Relaxed structures from a DFT study of Mo substituting for Si at the coincidence interface of tetragonal MoSi2(110) with two sheets of graphene

They can include metastable forms and reference structures, such as a clean host or a free molecule. Learned potentials proposed many of the starting structures, and made any amorphous part.

A periodic cell (C52Mo24Si48), relaxed in r2SCAN+rVV10 with the first 38 atoms held:
124
Lattice="9.0194 0 0 4.4882 7.8234 0 0.1431 -0.2157 21.3268" pbc="T T T"
C 0.229 -0.022 15.705
C 7.858 0.377 15.692
C 2.656 0.578 15.69
C 1.267 0.98 15.689
C 5.082 1.182 15.696
C 3.694 1.58 15.695
C 7.508 1.781 15.691
C 6.119 2.185 15.692
C 9.935 2.381 15.688
C 8.547 2.784 15.687
C 3.344 2.985 15.715
C 10.973 3.387 15.701
C 5.771 3.59 15.687
C 4.384 3.991 15.701
C 8.198 4.189 15.678
C 6.811 4.592 15.677
C 10.623 4.79 15.678
C 9.237 5.19 15.684
C 4.03 5.392 15.701
C 11.661 5.792 15.689
C 6.461 5.994 15.694
C 5.07 6.396 15.718
C 8.884 6.595 15.711
C 7.495 6.999 15.694
C 11.312 7.197 15.695
C 9.923 7.601 15.713
Si 2.821 0.325 19.046
Si 11.767 5.507 19.044
Si 7.336 0.313 19.058
Si 5.017 1.593 19.059
Si 9.534 1.587 19.059
Mo 2.789 2.919 19.106
Mo 7.305 2.905 19.115
Si 5.071 4.234 19.056
Si 9.578 4.234 19.067
Si 7.263 5.503 19.064
Mo 5.035 6.819 19.105
Mo 9.533 6.828 19.109
Si 2.659 0.521 2.23
Si 7.17 0.52 2.231
Si 4.897 1.817 2.23
Si 9.407 1.816 2.231
Mo 2.646 3.125 2.23
Mo 7.156 3.124 2.23
Si 4.904 4.433 2.231
Si 9.414 4.433 2.231
Si 7.141 5.728 2.232
Si 11.652 5.729 2.231
Mo 4.89 7.036 2.23
Mo 9.399 7.037 2.229
Mo 3.779 1.167 4.488
Mo 8.288 1.168 4.489
Si 1.527 2.475 4.488
Si 6.037 2.475 4.488
Si 3.765 3.771 4.488
Si 8.275 3.771 4.489
Mo 6.023 5.079 4.489
Mo 10.533 5.079 4.489
Si 3.771 6.387 4.489
Si 8.281 6.387 4.489
Si 6.008 7.683 4.489
Si 10.519 7.682 4.489
Mo 2.646 3.121 6.73
Mo 7.156 3.123 6.731
Mo 4.889 7.036 6.733
Mo 9.401 7.032 6.731
Si 2.67 0.522 6.768
Si 7.179 0.524 6.77
Si 4.889 1.808 6.767
Si 9.399 1.811 6.77
Si 4.911 4.436 6.768
Si 9.423 4.435 6.772
Si 7.132 5.721 6.77
Si 11.643 5.721 6.772
Mo 3.786 1.155 8.929
Mo 8.291 1.176 8.938
Mo 6.012 5.081 8.934
Mo 10.535 5.073 8.939
Si 1.553 2.487 8.992
Si 6.058 2.486 8.98
Si 3.744 3.755 8.984
Si 8.248 3.764 9
Si 3.788 6.403 8.999
Si 8.302 6.388 8.989
Si 5.988 7.671 8.989
Si 10.505 7.666 8.988
C 8.83 1.325 12.347
C 10.555 4.736 12.344
C 0.161 -0.08 12.365
C 3.974 0.122 12.367
C 2.585 0.525 12.367
C 6.402 0.722 12.373
C 5.013 1.125 12.373
C 7.439 1.727 12.362
C 2.237 1.931 12.374
C 9.869 2.331 12.361
C 4.664 2.53 12.383
C 3.277 2.932 12.384
C 7.09 3.131 12.382
C 5.703 3.531 12.376
C 9.515 3.732 12.358
C 8.128 4.132 12.372
C 2.927 4.335 12.366
C 5.351 4.936 12.351
C 3.962 5.339 12.368
C 7.779 5.538 12.366
C 6.39 5.941 12.351
C 10.203 6.142 12.359
C 8.813 6.541 12.371
C 12.63 6.741 12.371
C 11.241 7.144 12.374
C 6.037 7.346 12.365
Mo 3.92 0.957 21.313
Mo 8.432 0.952 21.314
Si 1.679 2.268 21.275
Si 6.189 2.266 21.277
Si 3.899 3.554 21.275
Si 8.409 3.553 21.279
Mo 6.166 4.866 21.316
Mo 10.676 4.867 21.314
Si 3.923 6.179 21.273
Si 8.431 6.181 21.277
Si 6.143 7.465 21.274
Si 10.652 7.465 21.275

A periodic cell (C52Mo25Si47), relaxed in r2SCAN+rVV10 with the first 38 atoms held:
124
Lattice="9.0194 0 0 4.4882 7.8234 0 0.1431 -0.2157 21.3268" pbc="T T T"
C 0.229 -0.022 15.705
C 7.858 0.377 15.692
C 2.656 0.578 15.69
C 1.267 0.98 15.689
C 5.082 1.182 15.696
C 3.694 1.58 15.695
C 7.508 1.781 15.691
C 6.119 2.185 15.692
C 9.935 2.381 15.688
C 8.547 2.784 15.687
C 3.344 2.985 15.715
C 10.973 3.387 15.701
C 5.771 3.59 15.687
C 4.384 3.991 15.701
C 8.198 4.189 15.678
C 6.811 4.592 15.677
C 10.623 4.79 15.678
C 9.237 5.19 15.684
C 4.03 5.392 15.701
C 11.661 5.792 15.689
C 6.461 5.994 15.694
C 5.07 6.396 15.718
C 8.884 6.595 15.711
C 7.495 6.999 15.694
C 11.312 7.197 15.695
C 9.923 7.601 15.713
Si 2.821 0.325 19.046
Si 11.767 5.507 19.044
Si 7.336 0.313 19.058
Si 5.017 1.593 19.059
Si 9.534 1.587 19.059
Mo 2.789 2.919 19.106
Mo 7.305 2.905 19.115
Si 5.071 4.234 19.056
Si 9.578 4.234 19.067
Si 7.263 5.503 19.064
Mo 5.035 6.819 19.105
Mo 9.533 6.828 19.109
Si 2.659 0.525 2.225
Si 7.169 0.525 2.223
Si 4.897 1.821 2.219
Si 9.408 1.822 2.224
Mo 2.647 3.128 2.226
Mo 7.159 3.13 2.223
Si 4.904 4.436 2.223
Si 9.414 4.437 2.229
Si 7.143 5.733 2.226
Si 11.649 5.732 2.232
Mo 4.89 7.04 2.231
Mo 9.399 7.042 2.226
Mo 3.791 1.18 4.478
Mo 8.276 1.181 4.476
Si 1.528 2.464 4.492
Si 6.042 2.484 4.476
Si 3.766 3.788 4.475
Si 8.278 3.779 4.479
Mo 6.024 5.072 4.476
Mo 10.531 5.084 4.488
Si 3.771 6.393 4.488
Si 8.267 6.402 4.495
Si 6.005 7.686 4.473
Si 10.528 7.684 4.477
Mo 7.149 3.127 6.737
Mo 2.651 3.156 6.718
Mo 4.894 7.044 6.742
Mo 9.422 7.033 6.724
Si 7.178 0.525 6.78
Si 4.925 1.836 6.751
Si 9.362 1.842 6.766
Si 4.906 4.446 6.777
Si 9.414 4.439 6.772
Si 7.134 5.69 6.77
Si 11.651 5.734 6.758
Mo 2.655 0.532 6.926
Mo 8.285 1.19 8.939
Mo 6.015 5.074 8.94
Mo 10.537 5.078 8.905
Mo 3.794 1.164 8.962
Si 1.548 2.463 9.02
Si 6.078 2.5 9.021
Si 3.74 3.774 9.017
Si 8.258 3.774 9.046
Si 8.28 6.402 9.024
Si 12.793 6.399 9.006
Si 10.514 7.66 9.025
Si 5.938 7.646 9.156
C 0.197 -0.07 12.399
C 4.012 0.131 12.409
C 2.624 0.534 12.407
C 6.439 0.731 12.407
C 5.051 1.134 12.412
C 8.867 1.334 12.383
C 7.476 1.736 12.397
C 2.274 1.939 12.407
C 9.906 2.339 12.393
C 4.701 2.538 12.414
C 3.314 2.941 12.41
C 7.127 3.139 12.411
C 5.741 3.539 12.405
C 9.553 3.741 12.386
C 8.165 4.141 12.398
C 2.963 4.343 12.391
C 10.592 4.745 12.376
C 5.388 4.944 12.381
C 3.999 5.348 12.392
C 7.815 5.547 12.398
C 6.427 5.949 12.388
C 10.24 6.15 12.388
C 8.851 6.55 12.404
C 12.667 6.75 12.397
C 11.278 7.153 12.401
C 6.074 7.354 12.401
Mo 3.92 0.959 21.31
Mo 8.432 0.953 21.313
Si 1.679 2.27 21.272
Si 6.19 2.269 21.272
Si 3.898 3.557 21.273
Si 8.409 3.555 21.276
Mo 6.164 4.869 21.314
Mo 10.676 4.868 21.315
Si 3.922 6.18 21.27
Si 8.431 6.182 21.274
Si 6.143 7.466 21.271
Si 10.651 7.466 21.274

A periodic cell (C52Mo25Si47), relaxed in r2SCAN+rVV10 with the first 38 atoms held:
124
Lattice="9.0194 0 0 4.4882 7.8234 0 0.1431 -0.2157 21.3268" pbc="T T T"
C 0.229 -0.022 15.705
C 7.858 0.377 15.692
C 2.656 0.578 15.69
C 1.267 0.98 15.689
C 5.082 1.182 15.696
C 3.694 1.58 15.695
C 7.508 1.781 15.691
C 6.119 2.185 15.692
C 9.935 2.381 15.688
C 8.547 2.784 15.687
C 3.344 2.985 15.715
C 10.973 3.387 15.701
C 5.771 3.59 15.687
C 4.384 3.991 15.701
C 8.198 4.189 15.678
C 6.811 4.592 15.677
C 10.623 4.79 15.678
C 9.237 5.19 15.684
C 4.03 5.392 15.701
C 11.661 5.792 15.689
C 6.461 5.994 15.694
C 5.07 6.396 15.718
C 8.884 6.595 15.711
C 7.495 6.999 15.694
C 11.312 7.197 15.695
C 9.923 7.601 15.713
Si 2.821 0.325 19.046
Si 11.767 5.507 19.044
Si 7.336 0.313 19.058
Si 5.017 1.593 19.059
Si 9.534 1.587 19.059
Mo 2.789 2.919 19.106
Mo 7.305 2.905 19.115
Si 5.071 4.234 19.056
Si 9.578 4.234 19.067
Si 7.263 5.503 19.064
Mo 5.035 6.819 19.105
Mo 9.533 6.828 19.109
Si 2.66 0.512 2.245
Si 7.173 0.512 2.244
Si 4.898 1.808 2.242
Si 9.409 1.807 2.242
Mo 2.647 3.117 2.236
Mo 7.158 3.116 2.236
Si 4.906 4.425 2.245
Si 9.419 4.426 2.247
Si 7.143 5.721 2.242
Si 11.654 5.721 2.244
Mo 4.893 7.028 2.238
Mo 9.402 7.028 2.235
Mo 3.784 1.155 4.494
Mo 8.29 1.156 4.5
Si 1.533 2.463 4.501
Si 6.04 2.463 4.501
Si 3.768 3.761 4.509
Si 8.279 3.76 4.502
Mo 6.026 5.066 4.499
Mo 10.542 5.069 4.506
Si 3.775 6.375 4.508
Si 8.286 6.376 4.499
Si 6.007 7.667 4.53
Si 10.525 7.668 4.508
Mo 2.652 3.098 6.744
Mo 7.161 3.107 6.734
Mo 9.401 7.019 6.741
Si 2.673 0.506 6.786
Si 7.193 0.498 6.795
Si 4.896 1.794 6.781
Si 9.4 1.79 6.792
Si 4.918 4.438 6.793
Si 9.429 4.417 6.77
Si 7.139 5.708 6.787
Mo 4.902 7.023 6.751
Si 11.673 5.716 6.863
Mo 3.792 1.149 8.97
Mo 8.254 1.153 8.987
Si 1.55 2.45 8.979
Si 6.035 2.467 8.966
Si 8.271 3.74 8.969
Si 3.766 3.82 8.965
Mo 10.537 5.034 8.968
Mo 6.036 5.059 8.979
Si 8.311 6.383 8.979
Si 5.938 7.642 8.987
Si 10.579 7.597 8.97
Mo 3.833 6.381 10.094
C 8.003 -0.09 12.091
C 2.795 0.102 12.145
C 3.836 1.107 12.123
C 7.647 1.325 12.118
C 10.754 4.306 12.144
C 4.172 4.909 12.127
C 11.798 5.32 12.105
C 6.616 5.513 12.124
C 5.214 5.916 12.082
C 11.445 6.728 12.135
C 4.865 7.329 12.112
C 1.42 0.51 12.157
C 5.226 0.705 12.155
C 6.263 1.715 12.167
C 10.082 1.907 12.169
C 8.691 2.314 12.15
C 3.484 2.514 12.156
C 2.092 2.913 12.177
C 5.908 3.11 12.172
C 4.521 3.505 12.171
C 8.339 3.715 12.18
C 6.952 4.113 12.161
C 9.373 4.718 12.167
C 9.026 6.126 12.182
C 7.64 6.519 12.166
C 10.056 7.131 12.182
Mo 8.433 0.948 21.318
Mo 3.921 0.952 21.316
Si 1.681 2.264 21.283
Si 6.19 2.262 21.284
Si 8.411 3.549 21.285
Si 3.901 3.55 21.282
Mo 6.167 4.862 21.319
Mo 10.678 4.863 21.317
Si 3.924 6.175 21.281
Si 8.433 6.177 21.284
Si 6.144 7.46 21.28
Si 10.653 7.461 21.282

A periodic cell (C52Mo24Si48), relaxed in r2SCAN+rVV10 with the first 38 atoms held:
124
Lattice="9.0194 0 0 4.4882 7.8234 0 0.1431 -0.2157 21.3268" pbc="T T T"
C 0.229 -0.022 15.705
C 7.858 0.377 15.692
C 2.656 0.578 15.69
C 1.267 0.98 15.689
C 5.082 1.182 15.696
C 3.694 1.58 15.695
C 7.508 1.781 15.691
C 6.119 2.185 15.692
C 9.935 2.381 15.688
C 8.547 2.784 15.687
C 3.344 2.985 15.715
C 10.973 3.387 15.701
C 5.771 3.59 15.687
C 4.384 3.991 15.701
C 8.198 4.189 15.678
C 6.811 4.592 15.677
C 10.623 4.79 15.678
C 9.237 5.19 15.684
C 4.03 5.392 15.701
C 11.661 5.792 15.689
C 6.461 5.994 15.694
C 5.07 6.396 15.718
C 8.884 6.595 15.711
C 7.495 6.999 15.694
C 11.312 7.197 15.695
C 9.923 7.601 15.713
Si 2.821 0.325 19.046
Si 11.767 5.507 19.044
Si 7.336 0.313 19.058
Si 5.017 1.593 19.059
Si 9.534 1.587 19.059
Mo 2.789 2.919 19.106
Mo 7.305 2.905 19.115
Si 5.071 4.234 19.056
Si 9.578 4.234 19.067
Si 7.263 5.503 19.064
Mo 5.035 6.819 19.105
Mo 9.533 6.828 19.109
Si 2.661 0.524 2.231
Si 7.172 0.523 2.23
Si 4.899 1.82 2.23
Si 9.409 1.819 2.23
Mo 2.647 3.128 2.229
Mo 7.158 3.127 2.23
Si 4.906 4.435 2.231
Si 9.416 4.435 2.231
Si 7.143 5.731 2.231
Si 11.653 5.731 2.23
Mo 4.892 7.039 2.23
Mo 9.401 7.039 2.229
Mo 3.781 1.171 4.488
Mo 8.291 1.171 4.489
Si 1.53 2.479 4.487
Si 6.039 2.479 4.488
Si 3.767 3.775 4.487
Si 8.277 3.775 4.488
Mo 6.026 5.082 4.489
Mo 10.535 5.083 4.488
Si 3.775 6.39 4.488
Si 8.284 6.391 4.488
Si 6.012 7.686 4.488
Si 10.521 7.687 4.488
Mo 2.65 3.127 6.729
Mo 7.159 3.127 6.731
Mo 4.895 7.037 6.732
Mo 9.402 7.04 6.73
Si 2.672 0.528 6.772
Si 7.183 0.529 6.769
Si 4.893 1.814 6.772
Si 9.403 1.813 6.768
Si 4.916 4.439 6.77
Si 9.425 4.44 6.767
Si 7.136 5.725 6.77
Si 11.646 5.727 6.768
Mo 3.782 1.174 8.938
Mo 8.3 1.168 8.935
Mo 6.026 5.076 8.938
Mo 10.531 5.089 8.928
Si 1.552 2.491 8.982
Si 6.066 2.487 9.001
Si 3.745 3.761 8.988
Si 8.257 3.762 8.981
Si 3.797 6.401 8.987
Si 8.301 6.407 8.987
Si 5.995 7.671 9.001
Si 10.502 7.681 8.986
C 7.901 0.471 12.347
C 8.939 1.476 12.347
C 3.735 1.676 12.347
C 5.46 5.086 12.345
C 4.087 0.27 12.354
C 6.512 0.874 12.365
C 1.309 1.073 12.366
C 2.344 2.077 12.367
C 6.162 2.279 12.371
C 4.774 2.679 12.361
C 8.586 2.882 12.373
C 7.2 3.281 12.377
C 11.013 3.48 12.381
C 9.626 3.883 12.378
C 4.421 4.08 12.361
C 3.033 4.481 12.374
C 6.851 4.685 12.354
C 9.277 5.288 12.372
C 7.888 5.69 12.367
C 11.705 5.887 12.37
C 10.316 6.29 12.37
C 5.11 6.491 12.367
C 12.742 6.889 12.365
C 7.537 7.091 12.369
C 6.148 7.494 12.369
C 9.965 7.694 12.369
Mo 3.921 0.958 21.313
Mo 8.433 0.954 21.314
Si 1.68 2.269 21.275
Si 6.19 2.268 21.277
Si 3.9 3.556 21.275
Si 8.41 3.554 21.278
Mo 6.167 4.867 21.316
Mo 10.677 4.868 21.314
Si 3.924 6.18 21.273
Si 8.432 6.182 21.277
Si 6.144 7.466 21.273
Si 10.653 7.466 21.275

A periodic cell (C52Mo25Si47), relaxed in r2SCAN+rVV10 with the first 38 atoms held:
124
Lattice="9.0194 0 0 4.4882 7.8234 0 0.1431 -0.2157 21.3268" pbc="T T T"
C 0.229 -0.022 15.705
C 7.858 0.377 15.692
C 2.656 0.578 15.69
C 1.267 0.98 15.689
C 5.082 1.182 15.696
C 3.694 1.58 15.695
C 7.508 1.781 15.691
C 6.119 2.185 15.692
C 9.935 2.381 15.688
C 8.547 2.784 15.687
C 3.344 2.985 15.715
C 10.973 3.387 15.701
C 5.771 3.59 15.687
C 4.384 3.991 15.701
C 8.198 4.189 15.678
C 6.811 4.592 15.677
C 10.623 4.79 15.678
C 9.237 5.19 15.684
C 4.03 5.392 15.701
C 11.661 5.792 15.689
C 6.461 5.994 15.694
C 5.07 6.396 15.718
C 8.884 6.595 15.711
C 7.495 6.999 15.694
C 11.312 7.197 15.695
C 9.923 7.601 15.713
Si 2.821 0.325 19.046
Si 11.767 5.507 19.044
Si 7.336 0.313 19.058
Si 5.017 1.593 19.059
Si 9.534 1.587 19.059
Mo 2.789 2.919 19.106
Mo 7.305 2.905 19.115
Si 5.071 4.234 19.056
Si 9.578 4.234 19.067
Si 7.263 5.503 19.064
Mo 5.035 6.819 19.105
Mo 9.533 6.828 19.109
Si 2.661 0.53 2.245
Si 7.171 0.529 2.245
Si 4.899 1.826 2.249
Si 9.408 1.824 2.248
Mo 2.647 3.134 2.239
Mo 7.156 3.132 2.241
Si 4.905 4.44 2.245
Si 9.414 4.44 2.248
Si 7.142 5.735 2.249
Si 11.649 5.735 2.25
Mo 4.891 7.043 2.239
Mo 9.401 7.044 2.239
Mo 3.779 1.179 4.498
Mo 8.291 1.177 4.504
Si 1.526 2.489 4.513
Si 6.044 2.489 4.535
Si 3.765 3.781 4.504
Si 8.275 3.782 4.513
Mo 6.024 5.091 4.503
Mo 10.528 5.088 4.511
Si 3.772 6.397 4.507
Si 8.283 6.396 4.514
Si 6.011 7.694 4.506
Si 10.518 7.694 4.506
Mo 2.651 3.135 6.748
Mo 4.892 7.046 6.74
Si 2.668 0.536 6.787
Si 7.183 0.54 6.798
Si 4.891 1.824 6.792
Si 9.39 1.832 6.802
Mo 7.149 3.129 6.755
Si 4.913 4.445 6.794
Si 7.134 5.715 6.801
Si 11.643 5.736 6.779
Mo 9.4 7.054 6.751
Si 9.4 4.438 6.869
Mo 3.774 1.178 8.975
Mo 8.33 1.175 8.992
Si 6.116 2.511 8.995
Si 10.495 2.554 8.979
Si 3.744 3.767 8.989
Mo 6.022 5.09 8.986
Mo 10.536 5.113 8.977
Si 8.29 6.324 8.979
Si 12.804 6.409 8.98
Si 6.02 7.682 8.973
Si 10.504 7.699 8.988
Mo 8.22 3.753 10.115
C 8.596 2.368 12.12
C 7.203 2.772 12.143
C 6.853 4.186 12.119
C 9.29 4.781 12.137
C 7.908 -0.037 12.192
C 6.517 0.37 12.207
C 1.317 0.563 12.205
C 8.952 0.953 12.156
C 3.744 1.17 12.165
C 2.354 1.573 12.191
C 6.16 1.767 12.193
C 4.784 2.175 12.184
C 2.012 2.97 12.214
C 9.643 3.373 12.164
C 4.428 3.582 12.206
C 3.042 3.976 12.219
C 5.452 4.587 12.169
C 7.896 5.192 12.16
C 11.714 5.383 12.206
C 10.333 5.795 12.18
C 5.116 5.987 12.204
C 12.749 6.386 12.221
C 7.547 6.596 12.208
C 6.16 6.99 12.212
C 9.975 7.188 12.215
C 8.583 7.587 12.196
Mo 3.921 0.961 21.317
Mo 8.433 0.957 21.319
Si 1.679 2.272 21.284
Si 6.19 2.27 21.285
Si 3.9 3.558 21.284
Si 8.409 3.556 21.288
Mo 6.166 4.87 21.321
Mo 10.676 4.871 21.319
Si 3.922 6.182 21.282
Si 8.432 6.185 21.286
Si 6.144 7.468 21.282
Si 10.652 7.469 21.284

A periodic cell (C52Mo24Si48), relaxed in r2SCAN+rVV10 with the first 38 atoms held:
124
Lattice="9.0194 0 0 4.4882 7.8234 0 0.1431 -0.2157 21.3268" pbc="T T T"
C 0.229 -0.022 15.705
C 7.858 0.377 15.692
C 2.656 0.578 15.69
C 1.267 0.98 15.689
C 5.082 1.182 15.696
C 3.694 1.58 15.695
C 7.508 1.781 15.691
C 6.119 2.185 15.692
C 9.935 2.381 15.688
C 8.547 2.784 15.687
C 3.344 2.985 15.715
C 10.973 3.387 15.701
C 5.771 3.59 15.687
C 4.384 3.991 15.701
C 8.198 4.189 15.678
C 6.811 4.592 15.677
C 10.623 4.79 15.678
C 9.237 5.19 15.684
C 4.03 5.392 15.701
C 11.661 5.792 15.689
C 6.461 5.994 15.694
C 5.07 6.396 15.718
C 8.884 6.595 15.711
C 7.495 6.999 15.694
C 11.312 7.197 15.695
C 9.923 7.601 15.713
Si 2.821 0.325 19.046
Si 11.767 5.507 19.044
Si 7.336 0.313 19.058
Si 5.017 1.593 19.059
Si 9.534 1.587 19.059
Mo 2.789 2.919 19.106
Mo 7.305 2.905 19.115
Si 5.071 4.234 19.056
Si 9.578 4.234 19.067
Si 7.263 5.503 19.064
Mo 5.035 6.819 19.105
Mo 9.533 6.828 19.109
Si 2.659 0.524 2.231
Si 7.169 0.523 2.231
Si 4.896 1.82 2.231
Si 9.407 1.819 2.231
Mo 2.645 3.128 2.229
Mo 7.155 3.127 2.23
Si 4.903 4.435 2.231
Si 9.413 4.436 2.231
Si 7.141 5.731 2.231
Si 11.651 5.732 2.231
Mo 4.89 7.039 2.23
Mo 9.399 7.04 2.229
Mo 3.778 1.172 4.489
Mo 8.288 1.171 4.489
Si 1.527 2.48 4.488
Si 6.036 2.479 4.489
Si 3.764 3.775 4.488
Si 8.274 3.775 4.488
Mo 6.023 5.083 4.489
Mo 10.532 5.084 4.488
Si 3.772 6.391 4.488
Si 8.28 6.392 4.488
Si 6.009 7.687 4.489
Si 10.518 7.687 4.488
Mo 2.646 3.127 6.729
Mo 7.154 3.127 6.732
Mo 4.891 7.037 6.733
Mo 9.399 7.041 6.731
Si 2.668 0.529 6.772
Si 7.179 0.529 6.77
Si 4.888 1.815 6.772
Si 9.399 1.813 6.769
Si 4.912 4.439 6.77
Si 9.422 4.441 6.767
Si 7.132 5.726 6.77
Si 11.642 5.728 6.768
Mo 3.777 1.174 8.939
Mo 8.296 1.169 8.935
Mo 6.021 5.076 8.938
Mo 10.527 5.09 8.928
Si 1.547 2.492 8.984
Si 6.062 2.487 9.002
Si 3.741 3.761 8.989
Si 8.253 3.763 8.982
Si 3.793 6.401 8.988
Si 8.297 6.407 8.987
Si 5.99 7.671 9.002
Si 10.498 7.682 8.987
C 7.861 0.432 12.349
C 8.9 1.438 12.347
C 3.696 1.637 12.347
C 5.42 5.047 12.347
C 4.048 0.232 12.357
C 6.473 0.835 12.367
C 1.27 1.034 12.367
C 2.304 2.038 12.367
C 6.123 2.24 12.372
C 4.735 2.64 12.361
C 8.547 2.843 12.373
C 7.161 3.242 12.378
C 10.974 3.441 12.382
C 9.586 3.844 12.38
C 4.382 4.042 12.362
C 2.994 4.442 12.374
C 6.812 4.646 12.356
C 9.237 5.249 12.374
C 7.849 5.652 12.369
C 11.665 5.848 12.37
C 10.276 6.251 12.371
C 5.071 6.452 12.368
C 12.703 6.85 12.366
C 7.498 7.053 12.371
C 6.109 7.455 12.371
C 9.926 7.656 12.372
Mo 3.92 0.958 21.313
Mo 8.432 0.954 21.314
Si 1.679 2.269 21.275
Si 6.189 2.268 21.277
Si 3.899 3.556 21.275
Si 8.409 3.554 21.279
Mo 6.165 4.867 21.316
Mo 10.676 4.868 21.314
Si 3.923 6.18 21.273
Si 8.431 6.182 21.277
Si 6.143 7.466 21.274
Si 10.652 7.466 21.275

A periodic cell (C52Mo25Si47), relaxed in r2SCAN+rVV10 with the first 38 atoms held:
124
Lattice="9.0194 0 0 4.4882 7.8234 0 0.1431 -0.2157 21.3268" pbc="T T T"
C 0.229 -0.022 15.705
C 7.858 0.377 15.692
C 2.656 0.578 15.69
C 1.267 0.98 15.689
C 5.082 1.182 15.696
C 3.694 1.58 15.695
C 7.508 1.781 15.691
C 6.119 2.185 15.692
C 9.935 2.381 15.688
C 8.547 2.784 15.687
C 3.344 2.985 15.715
C 10.973 3.387 15.701
C 5.771 3.59 15.687
C 4.384 3.991 15.701
C 8.198 4.189 15.678
C 6.811 4.592 15.677
C 10.623 4.79 15.678
C 9.237 5.19 15.684
C 4.03 5.392 15.701
C 11.661 5.792 15.689
C 6.461 5.994 15.694
C 5.07 6.396 15.718
C 8.884 6.595 15.711
C 7.495 6.999 15.694
C 11.312 7.197 15.695
C 9.923 7.601 15.713
Si 2.821 0.325 19.046
Si 11.767 5.507 19.044
Si 7.336 0.313 19.058
Si 5.017 1.593 19.059
Si 9.534 1.587 19.059
Mo 2.789 2.919 19.106
Mo 7.305 2.905 19.115
Si 5.071 4.234 19.056
Si 9.578 4.234 19.067
Si 7.263 5.503 19.064
Mo 5.035 6.819 19.105
Mo 9.533 6.828 19.109
Si 2.663 0.528 2.247
Si 7.171 0.527 2.248
Si 4.899 1.824 2.244
Si 9.409 1.823 2.245
Mo 2.649 3.133 2.238
Mo 7.157 3.132 2.239
Si 4.909 4.442 2.25
Si 9.416 4.441 2.248
Si 7.144 5.736 2.247
Si 11.653 5.737 2.244
Mo 4.893 7.043 2.238
Mo 9.402 7.045 2.24
Mo 3.78 1.179 4.502
Mo 8.293 1.179 4.497
Si 1.53 2.487 4.506
Si 6.042 2.486 4.506
Si 3.769 3.783 4.506
Si 8.277 3.785 4.513
Mo 6.032 5.092 4.511
Mo 10.536 5.089 4.502
Si 3.776 6.399 4.503
Si 8.285 6.399 4.512
Si 6.015 7.692 4.512
Si 10.516 7.691 4.534
Mo 2.651 3.137 6.738
Mo 4.891 7.05 6.746
Si 2.683 0.528 6.801
Si 7.182 0.538 6.788
Si 4.891 1.822 6.797
Si 9.405 1.826 6.785
Mo 7.162 3.13 6.751
Si 4.919 4.449 6.779
Si 9.427 4.469 6.801
Si 11.649 5.739 6.792
Mo 9.412 7.056 6.753
Si 7.161 5.747 6.866
Mo 3.745 1.191 8.992
Mo 8.302 1.187 8.972
Si 6.059 2.492 8.988
Si 10.542 2.506 8.969
Si 3.76 3.779 8.977
Si 8.27 3.868 8.981
Mo 6.026 5.076 8.977
Mo 10.543 5.097 8.982
Si 3.799 6.421 8.986
Si 6.067 7.633 8.979
Si 10.453 7.68 8.987
Mo 8.36 6.447 10.118
C 3.511 0.054 12.112
C 3.155 1.469 12.149
C 7.306 5.465 12.138
C 9.742 6.061 12.12
C 9.393 7.474 12.139
C 7.323 0.248 12.18
C 5.947 0.656 12.189
C 0.734 0.85 12.188
C 8.364 1.253 12.162
C 1.772 1.859 12.199
C 5.59 2.053 12.203
C 4.199 2.46 12.186
C 8.012 2.659 12.196
C 6.62 3.058 12.213
C 10.436 3.256 12.208
C 9.049 3.649 12.207
C 3.847 3.86 12.216
C 11.48 4.259 12.2
C 6.262 4.451 12.177
C 4.882 4.863 12.202
C 8.7 5.055 12.16
C 11.143 5.659 12.168
C 4.534 6.271 12.218
C 12.168 6.664 12.204
C 6.952 6.873 12.162
C 5.564 7.276 12.211
Mo 3.922 0.96 21.318
Mo 8.433 0.956 21.319
Si 1.68 2.272 21.284
Si 6.19 2.27 21.286
Si 3.901 3.559 21.283
Si 8.41 3.557 21.287
Mo 6.167 4.87 21.32
Mo 10.677 4.871 21.319
Si 3.924 6.183 21.282
Si 8.433 6.185 21.287
Si 6.145 7.468 21.281
Si 10.653 7.468 21.283
